Relaxed crystal structures

Rb2Au3Tl (Pmma), relaxed in r2SCAN+rVV10:
{"group": "Pmma", "cell": {"a": 5.654, "b": 6.754, "c": 9.039}, "sites": [["Rb", "2e", 0.25, 0, 0.3726], ["Rb", "2f", 0.25, 0.5, 0.1312], ["Au", "2a", 0, 0, 0], ["Au", "4k", 0.25, 0.2099, 0.784], ["Tl", "2f", 0.25, 0.5, 0.5707]]}

Rb3Au7 (Cmmm), relaxed in r2SCAN+rVV10:
{"group": "Cmmm", "cell": {"a": 5.563, "b": 13.356, "c": 7.252}, "sites": [["Rb", "2b", 0.5, 0, 0], ["Rb", "4j", 0, 0.3364, 0.5], ["Au", "2d", 0, 0, 0.5], ["Au", "4e", 0.25, 0.25, 0], ["Au", "8n", 0, 0.1077, 0.1961]]}

RbAuC4 (P6/mmm), relaxed in r2SCAN+rVV10:
{"group": "P6/mmm", "cell": {"a": 4.922, "c": 10.047}, "sites": [["Rb", "2e", 0, 0, 0.2967], ["Au", "2d", "1/3", "2/3", 0.5], ["C", "2c", "1/3", "2/3", 0], ["C", "6l", 0.1668, 0.3336, 0]]}

RbAuC4 (P6/mmm), relaxed in PBE:
{"group": "P6/mmm", "cell": {"a": 4.952, "c": 10.68}, "sites": [["Rb", "2e", 0, 0, 0.3002], ["Au", "2d", "1/3", "2/3", 0.5], ["C", "2c", "1/3", "2/3", 0], ["C", "6l", 0.1668, 0.3336, 0]]}

RbAu2 (P6/mmm), relaxed in r2SCAN+rVV10:
{"group": "P6/mmm", "cell": {"a": 4.644, "c": 4.716}, "sites": [["Rb", "1a", 0, 0, 0], ["Au", "2d", "1/3", "2/3", 0.5]]}

RbAu2 (Pmma), relaxed in r2SCAN+rVV10:
{"group": "Pmma", "cell": {"a": 5.598, "b": 5.955, "c": 4.878}, "sites": [["Au", "2a", 0, 0, 0], ["Au", "2e", 0.25, 0, 0.512], ["Rb", "2f", 0.25, 0.5, 0.2386]]}

Au2TlP2 (Cmcm), relaxed in r2SCAN+rVV10:
{"group": "Cmcm", "cell": {"a": 3.261, "b": 11.395, "c": 11.239}, "sites": [["Au", "4a", 0, 0, 0], ["Au", "4c", 0, 0.2204, 0.25], ["Tl", "4c", 0, 0.4756, 0.25], ["P", "8f", 0, 0.201, 0.0434]]}

RbAuC4 (Fmmm), relaxed in r2SCAN+rVV10:
{"group": "Fmmm", "cell": {"a": 4.921, "b": 8.523, "c": 20.091}, "sites": [["Rb", "8i", 0, 0, 0.1017], ["Au", "8h", 0, 0.333, 0], ["C", "16m", 0, 0.1668, 0.2505], ["C", "16k", 0.25, 0.0833, 0.25]]}

Rb3Au4 (R-3m), relaxed in r2SCAN+rVV10:
{"group": "R-3m", "cell": {"a": 4.911, "c": 29.897}, "sites": [["Rb", "3a", 0, 0, 0], ["Rb", "6c", 0, 0, 0.1338], ["Au", "6c", 0, 0, 0.2599], ["Au", "6c", 0, 0, 0.4073]]}

RbAu5 (P6/mmm), relaxed in r2SCAN+rVV10:
{"group": "P6/mmm", "cell": {"a": 5.773, "c": 4.468}, "sites": [["Rb", "1a", 0, 0, 0], ["Au", "2c", "1/3", "2/3", 0], ["Au", "3g", 0.5, 0, 0.5]]}

RbAuC4 (Pmma), relaxed in r2SCAN+rVV10:
{"group": "Pmma", "cell": {"a": 4.924, "b": 4.269, "c": 10.085}, "sites": [["Rb", "2f", 0.25, 0.5, 0.302], ["Au", "2e", 0.25, 0, 0.5588], ["C", "4k", 0.25, 0.1665, -0.0003], ["C", "4g", 0, 0.3332, 0]]}

RbAuC4 (R-3m), relaxed in r2SCAN+rVV10:
{"group": "R-3m", "cell": {"a": 4.921, "c": 30.467}, "sites": [["Rb", "6c", 0, 0, 0.0667], ["Au", "6c", 0, 0, 0.3334], ["C", "6c", 0, 0, 0.1676], ["C", "18h", 0.1666, 0.8334, 0.4997]]}
